Relaxed surfaces of Pd3S (Cmcm)

Miller indices refer to the conventional cell with roughly a = 7.5 Å, b = 5.4 Å, c = 6.1 Å. A slab's termination, or an adsorbate's site, needn't be the most stable one. Unless it was free, the lattice is the bulk crystal's, which may come from another functional.

A (001) slab (12 Pd and 4 S atoms), relaxed in r2SCAN with the first 8 atoms held:
16
Lattice="4.5489 0 0 -1.3998 4.3282 0 0 0 25.4984" pbc="T T F"
S 0.91 1.251 5.761
Pd 3.132 1.891 6.097
Pd 0.836 3.563 6.097
Pd 3.139 4.314 7.502
Pd 2.242 0.653 9.095
Pd -0.069 2.334 9.095
S 2.179 2.994 9.095
Pd 0 0 10.698
S 0.983 1.351 12.284
Pd 3.228 2.015 12.312
Pd 0.924 3.691 12.312
Pd 0.026 0.036 13.899
Pd 2.309 0.759 15.456
Pd 0.011 2.43 15.456
S 2.228 3.062 15.566
Pd 0.095 0.131 16.945

A (001) slab (12 Pd and 4 S atoms), relaxed in r2SCAN with the first 8 atoms held:
16
Lattice="4.5489 0 0 -1.3998 4.3282 0 0 0 25.4984" pbc="T T F"
Pd 0.071 0.097 6.047
S 2.204 3.03 7.43
Pd 2.285 0.726 7.536
Pd -0.013 2.397 7.536
Pd 0 0 9.095
S 0.971 1.334 10.698
Pd 3.218 1.994 10.698
Pd 0.907 3.675 10.698
Pd 3.14 4.315 12.3
S 2.144 2.947 13.849
Pd 2.196 0.603 13.968
Pd -0.102 2.276 13.968
Pd 3.074 4.225 15.507
Pd 3.051 1.791 16.888
Pd 0.765 3.454 16.888
S 0.837 1.15 17.268

A (001) slab with OH added as an adsorbate (1 H, 1 O, 36 Pd and 12 S atoms), relaxed in r2SCAN with the first 24 atoms held:
50
Lattice="-5.9488 4.3282 0 -1.7492 -8.6563 0 0 0 25.4984" pbc="T T F"
S -6.788 -3.077 5.761
S -2.239 -3.077 5.761
S -3.639 1.251 5.761
Pd -3.166 -6.765 6.097
Pd -5.462 -5.094 6.097
Pd -4.565 -2.437 6.097
Pd -6.862 -0.766 6.097
Pd -2.313 -0.766 6.097
Pd -5.965 1.891 6.097
Pd -3.159 -4.342 7.502
Pd -4.559 -0.014 7.502
Pd -0.01 -0.014 7.502
Pd -1.818 -6.322 9.095
S -4.12 -5.662 9.095
Pd -5.456 -3.675 9.095
Pd -0.907 -3.675 9.095
Pd -3.218 -1.994 9.095
S -5.519 -1.334 9.095
S -0.971 -1.334 9.095
Pd -2.307 0.653 9.095
Pd -4.618 2.334 9.095
Pd -3.149 -4.328 10.698
Pd -4.549 0 10.698
Pd 0 0 10.698
Pd -2.235 -0.628 12.105
Pd -4.487 -2.323 12.246
Pd -3.09 -6.672 12.271
Pd -5.415 -4.976 12.311
Pd -6.76 -0.663 12.337
S -3.598 1.325 12.326
S -6.754 -3.001 12.351
S -2.172 -3.016 12.356
Pd -5.897 2.025 12.413
Pd -3.176 -4.445 13.913
Pd -1.779 -8.589 14.028
Pd -4.584 0.072 14.026
Pd -2.579 -1.794 14.51
Pd -5.266 -2.897 14.85
Pd -4.59 2.32 15.504
Pd -1.828 -6.124 15.643
S -4.124 -5.693 15.581
Pd -2.259 0.704 15.712
S -5.667 -0.868 15.805
S -0.838 -1.131 15.934
Pd -1.127 -3.462 16.034
Pd -6.954 -4.067 16.809
Pd -3.742 -1.209 16.882
Pd -4.21 -4.098 17.059
O -4.262 -2.545 18.431
H -5.161 -2.388 18.739

A (001) slab (36 Pd and 12 S atoms), relaxed in r2SCAN with the first 24 atoms held:
48
Lattice="-5.9488 4.3282 0 -1.7492 -8.6563 0 0 0 25.4984" pbc="T T F"
S -6.788 -3.077 5.761
S -2.239 -3.077 5.761
S -3.639 1.251 5.761
Pd -3.166 -6.765 6.097
Pd -5.462 -5.094 6.097
Pd -4.565 -2.437 6.097
Pd -6.862 -0.766 6.097
Pd -2.313 -0.766 6.097
Pd -5.965 1.891 6.097
Pd -3.159 -4.342 7.502
Pd -4.559 -0.014 7.502
Pd -0.01 -0.014 7.502
Pd -1.818 -6.322 9.095
S -4.12 -5.662 9.095
Pd -5.456 -3.675 9.095
Pd -0.907 -3.675 9.095
Pd -3.218 -1.994 9.095
S -5.519 -1.334 9.095
S -0.971 -1.334 9.095
Pd -2.307 0.653 9.095
Pd -4.618 2.334 9.095
Pd -3.149 -4.328 10.698
Pd -4.549 0 10.698
Pd 0 0 10.698
Pd -4.464 -2.326 12.108
Pd -2.23 -0.641 12.181
Pd -3.094 -6.671 12.282
Pd -5.427 -4.978 12.318
Pd -6.763 -0.672 12.334
S -3.6 1.317 12.33
S -6.764 -3.004 12.367
S -2.185 -3.02 12.376
Pd -5.906 2.009 12.381
Pd -3.202 -4.431 13.924
Pd -0.086 0.016 14.016
Pd -4.61 0.091 14.029
Pd -5.453 -2.791 14.571
Pd -2.681 -1.777 14.635
Pd -4.55 2.305 15.547
S -4.133 -5.667 15.642
Pd -1.864 -6.081 15.673
Pd -2.224 0.724 15.685
S -5.673 -0.899 15.841
Pd -1.057 -3.417 15.963
S -0.767 -1.099 15.985
Pd -3.917 -3.663 16.598
Pd -6.767 -3.989 16.703
Pd -3.807 -1.055 16.997
